Relaxed surfaces of La2Pd4Zn3 (Cmce)

Miller indices refer to the conventional cell with roughly a = 5.7 Å, b = 16.0 Å, c = 7.6 Å. A slab's termination, or an adsorbate's site, needn't be the most stable one. Unless it was free, the lattice is the bulk crystal's, which may come from another functional.

A (041) slab with CO added as an adsorbate (1 C, 24 La, 1 O, 48 Pd and 36 Zn atoms), relaxed in RPBE with the first 59 atoms held:
110
Lattice="11.5098 0 0 -2.8774 17.4678 0 0 0 26.3869" pbc="T T F"
Zn 5.754 13.764 6.748
La 0.001 9.911 6.813
La 5.754 10.019 6.808
Zn 1.552 7.095 7.084
Zn 4.261 7.122 7.088
Zn 7.247 7.121 7.084
Zn 9.96 7.094 7.081
Pd 2.88 9.378 7.573
Pd 8.63 9.374 7.57
Pd 2.883 4.845 7.904
Pd 8.626 4.845 7.901
La 2.85 12.748 8.048
La 8.661 12.745 8.038
Zn 2.872 17.414 8.409
Zn 8.635 17.413 8.408
Pd 1.433 2.156 8.549
Pd 10.077 2.157 8.545
Pd -1.411 15.191 8.506
Pd 1.405 15.192 8.502
Pd 4.321 15.203 8.467
Pd 7.187 15.201 8.469
Pd 4.321 2.155 8.554
Pd 7.186 2.154 8.551
La 0.001 4.785 8.856
La 5.754 4.776 8.856
Pd -0.003 12.562 8.915
Pd 5.757 12.514 9.09
Pd 0 8.064 9.238
Pd 5.754 8.079 9.26
Zn -1.399 10.331 9.617
Zn 1.396 10.334 9.62
Zn 4.319 10.309 9.631
Zn 7.192 10.306 9.626
La 2.875 7.116 10.013
La 8.634 7.116 10.009
La 0.002 17.189 10.095
La 5.752 17.208 10.1
Zn 2.875 3.482 10.225
Zn 8.634 3.48 10.222
Zn -1.42 14.01 10.805
Zn 1.409 14.011 10.802
Zn 4.334 14.04 10.814
Zn 7.187 14.04 10.815
Pd 2.881 16.266 10.975
Pd 8.629 16.274 10.989
Pd 2.872 11.771 11.293
Pd 8.638 11.764 11.291
La 0.004 2.041 11.37
La 5.75 2.038 11.406
Zn 0 6.864 11.943
Zn 5.755 6.864 11.943
Pd -1.426 9.024 11.917
Pd 1.427 9.028 11.919
Pd 4.328 9.018 11.933
Pd 7.182 9.015 11.93
Pd 1.426 4.705 11.97
Pd 4.327 4.714 11.957
Pd 7.181 4.711 11.954
Pd 10.083 4.701 11.968
La 0.007 11.687 12.516
La 5.75 11.694 12.475
Pd 2.836 1.977 12.582
Pd 8.678 1.968 12.579
Pd 0.013 14.929 12.89
Pd 5.755 14.941 12.91
Zn -1.43 17.181 13.043
Zn 1.423 17.199 13.105
Zn 4.323 17.2 13.107
Zn 7.207 17.179 13.065
Zn 2.875 10.251 13.66
Zn 8.635 10.255 13.655
La 2.887 14.027 13.807
La 8.625 13.963 13.78
La 2.872 6.61 13.879
La 8.63 6.621 13.876
Zn 1.406 3.446 14.294
Zn 4.306 3.358 14.258
Zn 7.216 3.359 14.26
Zn 10.113 3.448 14.279
Pd 5.76 5.601 14.574
Pd -0.009 5.722 14.702
Pd 0.049 1.181 14.779
Pd 5.744 1.203 14.849
La 0 8.947 15.042
La 5.745 8.96 15.015
Pd -1.428 11.573 15.338
Pd 1.437 11.58 15.332
Pd 4.321 11.593 15.322
Pd 7.184 11.583 15.327
Pd -1.442 15.965 15.319
Pd 1.436 16.031 15.437
Pd 4.334 16.027 15.433
Pd 7.244 15.967 15.357
Zn 0.011 13.783 15.465
Zn 5.757 13.793 15.472
Pd 2.891 8.902 15.981
Pd 8.597 8.92 15.976
La 2.665 0.998 16.094
La 8.881 1.022 16.055
Pd 2.942 4.406 16.266
Pd 8.582 4.431 16.277
Zn 1.612 6.643 16.794
Zn 4.332 6.638 16.805
Zn 7.161 6.651 16.804
Zn 9.866 6.686 16.812
C 11.263 1.25 16.962
La 5.763 3.726 17.063
Zn 2.893 17.46 17.14
La -0.031 3.817 17.204
O 0.793 1.435 17.729

A (041) slab (24 La, 48 Pd and 36 Zn atoms), relaxed in RPBE with the first 59 atoms held:
108
Lattice="11.5098 0 0 -2.8774 17.4678 0 0 0 26.3869" pbc="T T F"
Zn 5.754 13.764 6.748
La 0.001 9.911 6.813
La 5.754 10.019 6.808
Zn 1.552 7.095 7.084
Zn 4.261 7.122 7.088
Zn 7.247 7.121 7.084
Zn 9.96 7.094 7.081
Pd 2.88 9.378 7.573
Pd 8.63 9.374 7.57
Pd 2.883 4.845 7.904
Pd 8.626 4.845 7.901
La 2.85 12.748 8.048
La 8.661 12.745 8.038
Zn 2.872 17.414 8.409
Zn 8.635 17.413 8.408
Pd 1.433 2.156 8.549
Pd 10.077 2.157 8.545
Pd -1.411 15.191 8.506
Pd 1.405 15.192 8.502
Pd 4.321 15.203 8.467
Pd 7.187 15.201 8.469
Pd 4.321 2.155 8.554
Pd 7.186 2.154 8.551
La 0.001 4.785 8.856
La 5.754 4.776 8.856
Pd -0.003 12.562 8.915
Pd 5.757 12.514 9.09
Pd 0 8.064 9.238
Pd 5.754 8.079 9.26
Zn -1.399 10.331 9.617
Zn 1.396 10.334 9.62
Zn 4.319 10.309 9.631
Zn 7.192 10.306 9.626
La 2.875 7.116 10.013
La 8.634 7.116 10.009
La 0.002 17.189 10.095
La 5.752 17.208 10.1
Zn 2.875 3.482 10.225
Zn 8.634 3.48 10.222
Zn -1.42 14.01 10.805
Zn 1.409 14.011 10.802
Zn 4.334 14.04 10.814
Zn 7.187 14.04 10.815
Pd 2.881 16.266 10.975
Pd 8.629 16.274 10.989
Pd 2.872 11.771 11.293
Pd 8.638 11.764 11.291
La 0.004 2.041 11.37
La 5.75 2.038 11.406
Zn 0 6.864 11.943
Zn 5.755 6.864 11.943
Pd -1.426 9.024 11.917
Pd 1.427 9.028 11.919
Pd 4.328 9.018 11.933
Pd 7.182 9.015 11.93
Pd 1.426 4.705 11.97
Pd 4.327 4.714 11.957
Pd 7.181 4.711 11.954
Pd 10.083 4.701 11.968
La -0.004 11.688 12.518
La 5.761 11.692 12.484
Pd 2.873 1.966 12.603
Pd 8.637 1.955 12.591
Pd 0.004 14.92 12.903
Pd 5.752 14.926 12.915
Zn -1.456 17.187 13.082
Zn 1.444 17.156 13.07
Zn 4.298 17.155 13.072
Zn 7.223 17.182 13.084
Zn 2.875 10.253 13.663
Zn 8.634 10.251 13.662
La 2.881 13.983 13.791
La 8.631 14.004 13.796
La 2.871 6.616 13.872
La 8.638 6.623 13.87
Zn 1.397 3.4 14.27
Zn 4.32 3.431 14.264
Zn 7.192 3.424 14.255
Zn 10.109 3.396 14.263
Pd -0.002 5.668 14.627
Pd 5.76 5.661 14.639
Pd 5.753 1.213 14.793
Pd -0.001 1.164 14.959
La 0.001 8.953 15.036
La 5.753 8.957 15.03
Pd -1.436 11.576 15.343
Pd 1.432 11.578 15.343
Pd 4.321 11.575 15.343
Pd 7.187 11.572 15.34
Pd -1.464 16.007 15.381
Pd 1.444 15.997 15.418
Pd 4.314 15.991 15.414
Pd 7.231 16.001 15.389
Zn -0.006 13.787 15.481
Zn 5.761 13.781 15.478
La 2.851 0.988 15.848
La 8.657 0.977 15.832
Pd 2.879 8.877 15.982
Pd 8.63 8.888 15.993
Pd 2.87 4.334 16.335
Pd 8.634 4.358 16.309
Zn 1.519 6.625 16.795
Zn 4.236 6.604 16.787
Zn 7.274 6.611 16.787
Zn 9.981 6.637 16.803
La 5.755 3.72 17.079
La -0.007 3.815 17.074
Zn 2.877 17.422 17.136

A (021) slab with O2H added as an adsorbate (1 H, 16 La, 2 O, 32 Pd and 24 Zn atoms), relaxed in RPBE with the first 37 atoms held:
75
Lattice="2.8659 11.1473 0 -11.5561 0 0 0 0 26.8219" pbc="T T F"
Zn -2.037 3.512 6.658
La -4.165 1.015 7.58
La -10.061 2.586 7.646
Pd -8.403 5.134 7.633
La -2.713 6.693 7.585
Pd -6.992 10.707 7.625
La -8.598 8.155 7.657
Zn -7.387 0.339 8.04
Zn -6.62 3.248 8.026
Zn -5.928 5.91 8.032
Zn -5.193 8.842 8.046
Pd -4.048 4.004 8.374
Pd -2.635 9.596 8.475
Pd -1.592 1.902 8.672
Pd -0.869 4.678 8.68
Pd -0.178 7.53 8.684
Pd 0.508 10.209 8.683
Zn 1.38 5.612 9.529
Zn 2.794 11.144 9.527
Pd -6.083 1.562 10.046
Pd -9.224 0.913 10.08
Pd -8.523 3.644 10.075
Pd -7.778 6.494 10.084
Pd -4.659 7.138 10.057
Pd -7.081 9.217 10.089
Zn -3.482 2.424 10.466
Zn -2.792 5.129 10.455
Zn -2.053 7.973 10.483
Zn -1.341 10.727 10.495
La 1.251 8.582 11.133
La -0.142 3.016 11.166
La -5.854 4.463 11.25
La -4.413 10.058 11.272
Pd -1.906 0.509 11.535
Pd -0.487 6.049 11.536
Zn -8.266 2.128 12.16
Zn -6.792 7.686 12.162
Pd -3.016 3.758 12.788
Pd -1.596 9.313 12.789
La -9.184 5.335 13.081
La -7.746 10.902 13.055
La -4.795 1.245 13.218
La -3.362 6.797 13.155
Zn -1.434 1.834 13.823
Zn 0.719 10.237 13.809
Zn -0.704 4.679 13.865
Zn -0.018 7.388 13.851
Pd -7.971 0.594 14.241
Pd -7.28 3.32 14.246
Pd -6.515 6.165 14.224
Pd -8.983 8.252 14.246
Pd -5.808 8.89 14.217
Pd -10.387 2.665 14.266
Zn -4.876 4.189 14.808
Zn -3.416 9.824 14.808
Pd -3.282 2.28 15.615
Pd -2.621 5.135 15.638
Pd -1.907 7.901 15.644
Pd -1.107 10.746 15.605
Pd -0.84 0.206 15.823
Pd 0.565 5.81 15.934
Zn -9.837 0.95 16.26
Zn -9.113 3.906 16.268
Zn -8.444 6.607 16.286
Zn -7.688 9.432 16.275
La -0.781 3.107 16.736
Pd -6.659 4.749 16.656
La -4.995 7.221 16.688
La 0.647 8.813 16.748
Pd -5.231 10.174 16.667
La -6.279 1.603 17.087
Zn -1.442 6.287 17.654
O -5.388 1.165 19.099
O -6.799 1.371 19.542
H -7.078 0.455 19.745

A (021) slab with O2H added as an adsorbate (1 H, 16 La, 2 O, 32 Pd and 24 Zn atoms), relaxed in RPBE with the first 37 atoms held:
75
Lattice="2.8659 11.1473 0 -11.5561 0 0 0 0 26.8219" pbc="T T F"
Zn -2.037 3.512 6.658
La -4.165 1.015 7.58
La -10.061 2.586 7.646
Pd -8.403 5.134 7.633
La -2.713 6.693 7.585
Pd -6.992 10.707 7.625
La -8.598 8.155 7.657
Zn -7.387 0.339 8.04
Zn -6.62 3.248 8.026
Zn -5.928 5.91 8.032
Zn -5.193 8.842 8.046
Pd -4.048 4.004 8.374
Pd -2.635 9.596 8.475
Pd -1.592 1.902 8.672
Pd -0.869 4.678 8.68
Pd -0.178 7.53 8.684
Pd 0.508 10.209 8.683
Zn 1.38 5.612 9.529
Zn 2.794 11.144 9.527
Pd -6.083 1.562 10.046
Pd -9.224 0.913 10.08
Pd -8.523 3.644 10.075
Pd -7.778 6.494 10.084
Pd -4.659 7.138 10.057
Pd -7.081 9.217 10.089
Zn -3.482 2.424 10.466
Zn -2.792 5.129 10.455
Zn -2.053 7.973 10.483
Zn -1.341 10.727 10.495
La 1.251 8.582 11.133
La -0.142 3.016 11.166
La -5.854 4.463 11.25
La -4.413 10.058 11.272
Pd -1.906 0.509 11.535
Pd -0.487 6.049 11.536
Zn -8.266 2.128 12.16
Zn -6.792 7.686 12.162
Pd -3.03 3.778 12.802
Pd -1.59 9.285 12.8
La -9.152 5.313 13.023
La -7.749 10.878 13.038
La -4.783 1.235 13.181
La -3.437 6.809 13.241
Zn -1.475 1.825 13.818
Zn 0.069 7.34 13.826
Zn 0.72 10.23 13.799
Zn -0.67 4.681 13.85
Pd -7.935 0.585 14.191
Pd -10.436 2.631 14.173
Pd -7.317 3.343 14.274
Pd -6.596 6.187 14.293
Pd -8.935 8.27 14.256
Pd -5.828 8.892 14.264
Zn -3.426 9.794 14.833
Zn -4.93 4.253 14.853
Pd -1.802 7.886 15.522
Pd -3.372 2.291 15.595
Pd -2.592 5.121 15.57
Pd -1.123 10.761 15.596
Pd -0.837 0.214 15.801
Pd 0.38 5.79 16.061
Zn -8.596 6.447 16.129
Zn -9.26 3.821 16.234
Zn -7.637 9.498 16.245
Zn -9.877 1.042 16.264
La -6.508 1.704 16.686
La -0.87 3.097 16.727
La 0.671 8.81 16.683
Pd -5.215 10.373 16.661
Pd -6.806 4.516 16.755
La -4.644 7.141 17.539
Zn -1.499 6.331 17.743
O -6.192 5.726 18.542
O -2.972 7.004 18.748
H -6.284 5.26 19.385

A (041) slab with O2H added as an adsorbate (1 H, 24 La, 2 O, 48 Pd and 36 Zn atoms), relaxed in RPBE with the first 59 atoms held:
111
Lattice="11.5098 0 0 -2.8774 17.4678 0 0 0 26.3869" pbc="T T F"
Zn 5.754 13.764 6.748
La 0.001 9.911 6.813
La 5.754 10.019 6.808
Zn 1.552 7.095 7.084
Zn 4.261 7.122 7.088
Zn 7.247 7.121 7.084
Zn 9.96 7.094 7.081
Pd 2.88 9.378 7.573
Pd 8.63 9.374 7.57
Pd 2.883 4.845 7.904
Pd 8.626 4.845 7.901
La 2.85 12.748 8.048
La 8.661 12.745 8.038
Zn 2.872 17.414 8.409
Zn 8.635 17.413 8.408
Pd 1.433 2.156 8.549
Pd 10.077 2.157 8.545
Pd -1.411 15.191 8.506
Pd 1.405 15.192 8.502
Pd 4.321 15.203 8.467
Pd 7.187 15.201 8.469
Pd 4.321 2.155 8.554
Pd 7.186 2.154 8.551
La 0.001 4.785 8.856
La 5.754 4.776 8.856
Pd -0.003 12.562 8.915
Pd 5.757 12.514 9.09
Pd 0 8.064 9.238
Pd 5.754 8.079 9.26
Zn -1.399 10.331 9.617
Zn 1.396 10.334 9.62
Zn 4.319 10.309 9.631
Zn 7.192 10.306 9.626
La 2.875 7.116 10.013
La 8.634 7.116 10.009
La 0.002 17.189 10.095
La 5.752 17.208 10.1
Zn 2.875 3.482 10.225
Zn 8.634 3.48 10.222
Zn -1.42 14.01 10.805
Zn 1.409 14.011 10.802
Zn 4.334 14.04 10.814
Zn 7.187 14.04 10.815
Pd 2.881 16.266 10.975
Pd 8.629 16.274 10.989
Pd 2.872 11.771 11.293
Pd 8.638 11.764 11.291
La 0.004 2.041 11.37
La 5.75 2.038 11.406
Zn 0 6.864 11.943
Zn 5.755 6.864 11.943
Pd -1.426 9.024 11.917
Pd 1.427 9.028 11.919
Pd 4.328 9.018 11.933
Pd 7.182 9.015 11.93
Pd 1.426 4.705 11.97
Pd 4.327 4.714 11.957
Pd 7.181 4.711 11.954
Pd 10.083 4.701 11.968
Pd 8.658 1.984 12.53
La -0.002 11.69 12.51
La 5.753 11.698 12.471
Pd 2.854 2 12.623
Pd 0.017 14.914 12.893
Pd 5.724 14.948 12.902
Zn -1.439 17.153 13.042
Zn 1.461 17.181 13.058
Zn 4.33 17.23 13.103
Zn 7.162 17.198 13.068
Zn 8.63 10.27 13.644
Zn 2.875 10.261 13.658
La 2.89 14.002 13.809
La 8.609 14.007 13.793
La 2.884 6.597 13.882
La 8.635 6.65 13.869
Zn 7.209 3.32 14.266
Zn 4.376 3.401 14.28
Zn 10.104 3.399 14.29
Zn 1.35 3.465 14.319
Pd 5.792 5.649 14.554
Pd 0.007 1.173 14.705
Pd -0.03 5.733 14.795
Pd 5.757 1.163 14.905
La 0.018 8.96 15.037
La 5.741 8.972 15.007
Pd -1.446 11.561 15.344
Pd 1.423 11.577 15.337
Pd 4.318 11.602 15.327
Pd 7.176 11.595 15.323
Pd 7.203 16.017 15.339
Pd -1.508 16.008 15.358
Pd 1.362 15.958 15.357
Pd 4.335 16.03 15.4
Zn -0.049 13.764 15.46
Zn 5.756 13.809 15.471
La 2.817 1.005 15.777
Pd 2.912 8.904 15.975
Pd 8.601 8.964 15.972
Pd 8.589 4.597 16.106
Pd 2.921 4.368 16.296
La 8.868 1.1 16.49
Zn 1.66 6.649 16.79
Zn 4.357 6.598 16.801
Zn 7.143 6.697 16.805
Zn 9.867 6.754 16.81
Zn 2.74 17.157 17.128
La 5.865 3.634 17.172
La -0.098 3.744 17.323
O 10.34 2.023 17.848
O 7.293 2.111 18.233
H 7.898 2.325 18.965

A (041) slab with O2H added as an adsorbate (1 H, 24 La, 2 O, 48 Pd and 36 Zn atoms), relaxed in RPBE with the first 59 atoms held:
111
Lattice="11.5098 0 0 -2.8774 17.4678 0 0 0 26.3869" pbc="T T F"
Zn 5.754 13.764 6.748
La 0.001 9.911 6.813
La 5.754 10.019 6.808
Zn 1.552 7.095 7.084
Zn 4.261 7.122 7.088
Zn 7.247 7.121 7.084
Zn 9.96 7.094 7.081
Pd 2.88 9.378 7.573
Pd 8.63 9.374 7.57
Pd 2.883 4.845 7.904
Pd 8.626 4.845 7.901
La 2.85 12.748 8.048
La 8.661 12.745 8.038
Zn 2.872 17.414 8.409
Zn 8.635 17.413 8.408
Pd 1.433 2.156 8.549
Pd 10.077 2.157 8.545
Pd -1.411 15.191 8.506
Pd 1.405 15.192 8.502
Pd 4.321 15.203 8.467
Pd 7.187 15.201 8.469
Pd 4.321 2.155 8.554
Pd 7.186 2.154 8.551
La 0.001 4.785 8.856
La 5.754 4.776 8.856
Pd -0.003 12.562 8.915
Pd 5.757 12.514 9.09
Pd 0 8.064 9.238
Pd 5.754 8.079 9.26
Zn -1.399 10.331 9.617
Zn 1.396 10.334 9.62
Zn 4.319 10.309 9.631
Zn 7.192 10.306 9.626
La 2.875 7.116 10.013
La 8.634 7.116 10.009
La 0.002 17.189 10.095
La 5.752 17.208 10.1
Zn 2.875 3.482 10.225
Zn 8.634 3.48 10.222
Zn -1.42 14.01 10.805
Zn 1.409 14.011 10.802
Zn 4.334 14.04 10.814
Zn 7.187 14.04 10.815
Pd 2.881 16.266 10.975
Pd 8.629 16.274 10.989
Pd 2.872 11.771 11.293
Pd 8.638 11.764 11.291
La 0.004 2.041 11.37
La 5.75 2.038 11.406
Zn 0 6.864 11.943
Zn 5.755 6.864 11.943
Pd -1.426 9.024 11.917
Pd 1.427 9.028 11.919
Pd 4.328 9.018 11.933
Pd 7.182 9.015 11.93
Pd 1.426 4.705 11.97
Pd 4.327 4.714 11.957
Pd 7.181 4.711 11.954
Pd 10.083 4.701 11.968
La 0.002 11.685 12.506
La 5.754 11.699 12.462
Pd 2.819 1.994 12.586
Pd 8.687 1.982 12.566
Pd 0.029 14.921 12.893
Pd 5.729 14.937 12.901
Zn -1.415 17.156 13.046
Zn 1.447 17.2 13.096
Zn 4.312 17.213 13.101
Zn 7.177 17.167 13.057
Zn 8.638 10.269 13.646
Zn 2.872 10.268 13.652
La 2.882 14.01 13.802
La 8.628 13.993 13.781
La 2.839 6.61 13.916
La 8.665 6.619 13.913
Zn 4.309 3.369 14.237
Zn 7.215 3.355 14.236
Zn 1.343 3.475 14.341
Zn 10.153 3.463 14.32
Pd 5.757 5.637 14.522
Pd 0.014 1.179 14.675
Pd 5.756 1.216 14.879
La 5.749 8.996 14.989
La 0.001 8.982 15.078
Pd -0.023 5.669 15.157
Pd -1.434 11.58 15.343
Pd 1.429 11.584 15.342
Pd 4.32 11.605 15.326
Pd 7.186 11.601 15.324
Pd -1.466 16 15.346
Pd 7.242 15.977 15.335
Pd 1.423 16.004 15.42
Pd 4.319 15.996 15.406
Zn -0.01 13.789 15.465
Zn 5.761 13.799 15.465
La 2.745 1.017 15.994
Pd 2.904 8.968 15.99
Pd 8.598 8.985 15.987
La 8.82 1.036 16.131
Pd 8.537 4.594 16.134
Pd 2.969 4.542 16.171
Zn 4.389 6.727 16.829
Zn 7.111 6.741 16.825
Zn 1.696 6.722 16.865
Zn 9.8 6.754 16.873
La 5.756 3.814 17.012
Zn 2.871 17.376 17.122
La -0.054 3.369 17.491
O 9.799 2.096 17.779
O 1.682 1.753 18.036
H 1.4 1.041 18.635

A (021) slab with H added as an adsorbate (1 H, 16 La, 32 Pd and 24 Zn atoms), relaxed in RPBE with the first 37 atoms held:
73
Lattice="2.8659 11.1473 0 -11.5561 0 0 0 0 26.8219" pbc="T T F"
Zn -2.037 3.512 6.658
La -4.165 1.015 7.58
La -10.061 2.586 7.646
Pd -8.403 5.134 7.633
La -2.713 6.693 7.585
Pd -6.992 10.707 7.625
La -8.598 8.155 7.657
Zn -7.387 0.339 8.04
Zn -6.62 3.248 8.026
Zn -5.928 5.91 8.032
Zn -5.193 8.842 8.046
Pd -4.048 4.004 8.374
Pd -2.635 9.596 8.475
Pd -1.592 1.902 8.672
Pd -0.869 4.678 8.68
Pd -0.178 7.53 8.684
Pd 0.508 10.209 8.683
Zn 1.38 5.612 9.529
Zn 2.794 11.144 9.527
Pd -6.083 1.562 10.046
Pd -9.224 0.913 10.08
Pd -8.523 3.644 10.075
Pd -7.778 6.494 10.084
Pd -4.659 7.138 10.057
Pd -7.081 9.217 10.089
Zn -3.482 2.424 10.466
Zn -2.792 5.129 10.455
Zn -2.053 7.973 10.483
Zn -1.341 10.727 10.495
La 1.251 8.582 11.133
La -0.142 3.016 11.166
La -5.854 4.463 11.25
La -4.413 10.058 11.272
Pd -1.906 0.509 11.535
Pd -0.487 6.049 11.536
Zn -8.266 2.128 12.16
Zn -6.792 7.686 12.162
Pd -3.023 3.766 12.788
Pd -1.614 9.305 12.788
La -9.203 5.347 13.059
La -7.78 10.892 13.057
La -4.766 1.24 13.197
La -3.385 6.801 13.161
Zn -1.451 1.839 13.834
Zn -0.035 7.386 13.844
Zn 0.698 10.227 13.814
Zn -0.719 4.685 13.864
Pd -10.393 2.698 14.244
Pd -7.272 3.321 14.24
Pd -6.526 6.163 14.243
Pd -8.997 8.216 14.23
Pd -8.005 0.608 14.262
Pd -5.878 8.912 14.286
Zn -4.882 4.197 14.826
Zn -3.46 9.823 14.788
Pd -3.319 2.273 15.637
Pd -2.633 5.142 15.64
Pd -1.93 7.906 15.62
Pd -1.155 10.752 15.604
Pd -0.924 0.215 15.86
Pd 0.548 5.811 15.932
Zn -9.923 0.951 16.208
Zn -7.729 9.455 16.232
Zn -9.13 3.91 16.288
Zn -8.445 6.581 16.295
La -6.513 1.62 16.714
La -0.809 3.126 16.733
Pd -6.664 4.708 16.69
La -5.012 7.321 16.719
La 0.627 8.795 16.74
Pd -5.248 10.226 16.74
Zn -1.461 6.312 17.652
H -4.655 10.776 18.217

A (021) slab with H added as an adsorbate (1 H, 16 La, 32 Pd and 24 Zn atoms), relaxed in RPBE with the first 37 atoms held:
73
Lattice="2.8659 11.1473 0 -11.5561 0 0 0 0 26.8219" pbc="T T F"
Zn -2.037 3.512 6.658
La -4.165 1.015 7.58
La -10.061 2.586 7.646
Pd -8.403 5.134 7.633
La -2.713 6.693 7.585
Pd -6.992 10.707 7.625
La -8.598 8.155 7.657
Zn -7.387 0.339 8.04
Zn -6.62 3.248 8.026
Zn -5.928 5.91 8.032
Zn -5.193 8.842 8.046
Pd -4.048 4.004 8.374
Pd -2.635 9.596 8.475
Pd -1.592 1.902 8.672
Pd -0.869 4.678 8.68
Pd -0.178 7.53 8.684
Pd 0.508 10.209 8.683
Zn 1.38 5.612 9.529
Zn 2.794 11.144 9.527
Pd -6.083 1.562 10.046
Pd -9.224 0.913 10.08
Pd -8.523 3.644 10.075
Pd -7.778 6.494 10.084
Pd -4.659 7.138 10.057
Pd -7.081 9.217 10.089
Zn -3.482 2.424 10.466
Zn -2.792 5.129 10.455
Zn -2.053 7.973 10.483
Zn -1.341 10.727 10.495
La 1.251 8.582 11.133
La -0.142 3.016 11.166
La -5.854 4.463 11.25
La -4.413 10.058 11.272
Pd -1.906 0.509 11.535
Pd -0.487 6.049 11.536
Zn -8.266 2.128 12.16
Zn -6.792 7.686 12.162
Pd -3.028 3.748 12.807
Pd -1.602 9.325 12.806
La -9.218 5.354 13.069
La -7.79 10.901 13.052
La -4.774 1.238 13.193
La -3.364 6.799 13.15
Zn -1.456 1.837 13.844
Zn -0.031 7.391 13.847
Zn 0.695 10.235 13.825
Zn -0.714 4.684 13.864
Pd -7.987 0.596 14.229
Pd -7.296 3.329 14.235
Pd -6.561 6.179 14.249
Pd -5.849 8.898 14.239
Pd -10.392 2.679 14.267
Pd -8.976 8.24 14.262
Zn -4.905 4.23 14.768
Zn -3.459 9.802 14.768
Pd -2.644 5.122 15.636
Pd -1.918 7.92 15.643
Pd -3.359 2.313 15.662
Pd -1.186 10.739 15.66
Pd -0.782 0.175 15.792
Pd 0.546 5.82 15.935
Zn -9.855 0.956 16.298
Zn -9.142 3.931 16.309
Zn -8.434 6.571 16.305
Zn -7.648 9.432 16.299
H -4.023 1.032 16.729
La -6.582 1.699 16.692
La -0.764 3.114 16.722
Pd -6.655 4.68 16.695
La -4.983 7.213 16.676
La 0.678 8.784 16.731
Pd -5.186 10.24 16.701
Zn -1.467 6.293 17.642

A (021) slab with H added as an adsorbate (1 H, 16 La, 32 Pd and 24 Zn atoms), relaxed in RPBE with the first 37 atoms held:
73
Lattice="2.8659 11.1473 0 -11.5561 0 0 0 0 26.8219" pbc="T T F"
Zn -2.037 3.512 6.658
La -4.165 1.015 7.58
La -10.061 2.586 7.646
Pd -8.403 5.134 7.633
La -2.713 6.693 7.585
Pd -6.992 10.707 7.625
La -8.598 8.155 7.657
Zn -7.387 0.339 8.04
Zn -6.62 3.248 8.026
Zn -5.928 5.91 8.032
Zn -5.193 8.842 8.046
Pd -4.048 4.004 8.374
Pd -2.635 9.596 8.475
Pd -1.592 1.902 8.672
Pd -0.869 4.678 8.68
Pd -0.178 7.53 8.684
Pd 0.508 10.209 8.683
Zn 1.38 5.612 9.529
Zn 2.794 11.144 9.527
Pd -6.083 1.562 10.046
Pd -9.224 0.913 10.08
Pd -8.523 3.644 10.075
Pd -7.778 6.494 10.084
Pd -4.659 7.138 10.057
Pd -7.081 9.217 10.089
Zn -3.482 2.424 10.466
Zn -2.792 5.129 10.455
Zn -2.053 7.973 10.483
Zn -1.341 10.727 10.495
La 1.251 8.582 11.133
La -0.142 3.016 11.166
La -5.854 4.463 11.25
La -4.413 10.058 11.272
Pd -1.906 0.509 11.535
Pd -0.487 6.049 11.536
Zn -8.266 2.128 12.16
Zn -6.792 7.686 12.162
Pd -3.007 3.774 12.786
Pd -1.604 9.292 12.797
La -9.188 5.362 13.056
La -3.377 6.802 13.141
La -7.795 10.902 13.067
La -4.748 1.227 13.185
Zn 0.697 10.23 13.833
Zn -1.446 1.853 13.851
Zn -0.687 4.708 13.882
Zn -0.014 7.368 13.87
Pd -8.012 0.605 14.239
Pd -7.281 3.313 14.225
Pd -6.51 6.156 14.231
Pd -10.403 2.693 14.265
Pd -9.001 8.25 14.301
Pd -5.865 8.892 14.263
Zn -4.894 4.168 14.768
Zn -3.461 9.836 14.768
Pd -3.33 2.267 15.641
Pd -2.667 5.11 15.584
Pd -1.927 7.935 15.606
Pd -1.162 10.748 15.632
Pd -0.9 0.22 15.864
Pd 0.593 5.838 16.007
Zn -9.9 0.99 16.28
Zn -9.096 3.876 16.268
Zn -8.374 6.589 16.282
Zn -7.695 9.489 16.291
La -6.464 1.639 16.659
Pd -6.638 4.677 16.672
La -4.935 7.237 16.702
Pd -5.228 10.268 16.694
La -0.803 3.181 16.768
La 0.633 8.784 16.769
Zn -1.681 6.347 17.628
H 0.103 5.565 17.692

A (021) slab with S added as an adsorbate (16 La, 32 Pd, 1 S and 24 Zn atoms), relaxed in RPBE with the first 37 atoms held:
73
Lattice="2.8659 11.1473 0 -11.5561 0 0 0 0 26.8219" pbc="T T F"
Zn -2.037 3.512 6.658
La -4.165 1.015 7.58
La -10.061 2.586 7.646
Pd -8.403 5.134 7.633
La -2.713 6.693 7.585
Pd -6.992 10.707 7.625
La -8.598 8.155 7.657
Zn -7.387 0.339 8.04
Zn -6.62 3.248 8.026
Zn -5.928 5.91 8.032
Zn -5.193 8.842 8.046
Pd -4.048 4.004 8.374
Pd -2.635 9.596 8.475
Pd -1.592 1.902 8.672
Pd -0.869 4.678 8.68
Pd -0.178 7.53 8.684
Pd 0.508 10.209 8.683
Zn 1.38 5.612 9.529
Zn 2.794 11.144 9.527
Pd -6.083 1.562 10.046
Pd -9.224 0.913 10.08
Pd -8.523 3.644 10.075
Pd -7.778 6.494 10.084
Pd -4.659 7.138 10.057
Pd -7.081 9.217 10.089
Zn -3.482 2.424 10.466
Zn -2.792 5.129 10.455
Zn -2.053 7.973 10.483
Zn -1.341 10.727 10.495
La 1.251 8.582 11.133
La -0.142 3.016 11.166
La -5.854 4.463 11.25
La -4.413 10.058 11.272
Pd -1.906 0.509 11.535
Pd -0.487 6.049 11.536
Zn -8.266 2.128 12.16
Zn -6.792 7.686 12.162
Pd -2.994 3.764 12.781
Pd -1.601 9.306 12.77
La -9.202 5.337 13.102
La -7.772 10.903 13.085
La -3.346 6.783 13.161
La -4.732 1.239 13.261
Zn -0.034 7.4 13.83
Zn 0.683 10.226 13.811
Zn -1.417 1.867 13.868
Zn -0.688 4.649 13.887
Pd -10.345 2.652 14.234
Pd -6.472 6.151 14.196
Pd -8.988 8.245 14.209
Pd -5.764 8.871 14.189
Pd -7.972 0.586 14.268
Pd -7.275 3.319 14.279
Zn -4.845 4.155 14.794
Zn -3.378 9.836 14.779
Pd -3.254 2.271 15.668
Pd -2.592 5.098 15.653
Pd -1.89 7.893 15.659
Pd -1.095 10.739 15.682
Pd -0.893 0.17 15.822
Pd 0.547 5.878 15.911
Zn -9.914 0.753 16.204
Zn -9.092 4.104 16.223
Zn -8.377 6.654 16.273
Zn -7.652 9.344 16.252
Pd -6.544 4.807 16.671
La -4.886 7.175 16.691
Pd -5.152 10.062 16.674
La -6.805 1.742 16.814
La -0.528 3.047 16.824
La 0.671 8.813 16.762
Zn -1.424 6.245 17.664
S -9.385 2.382 17.965
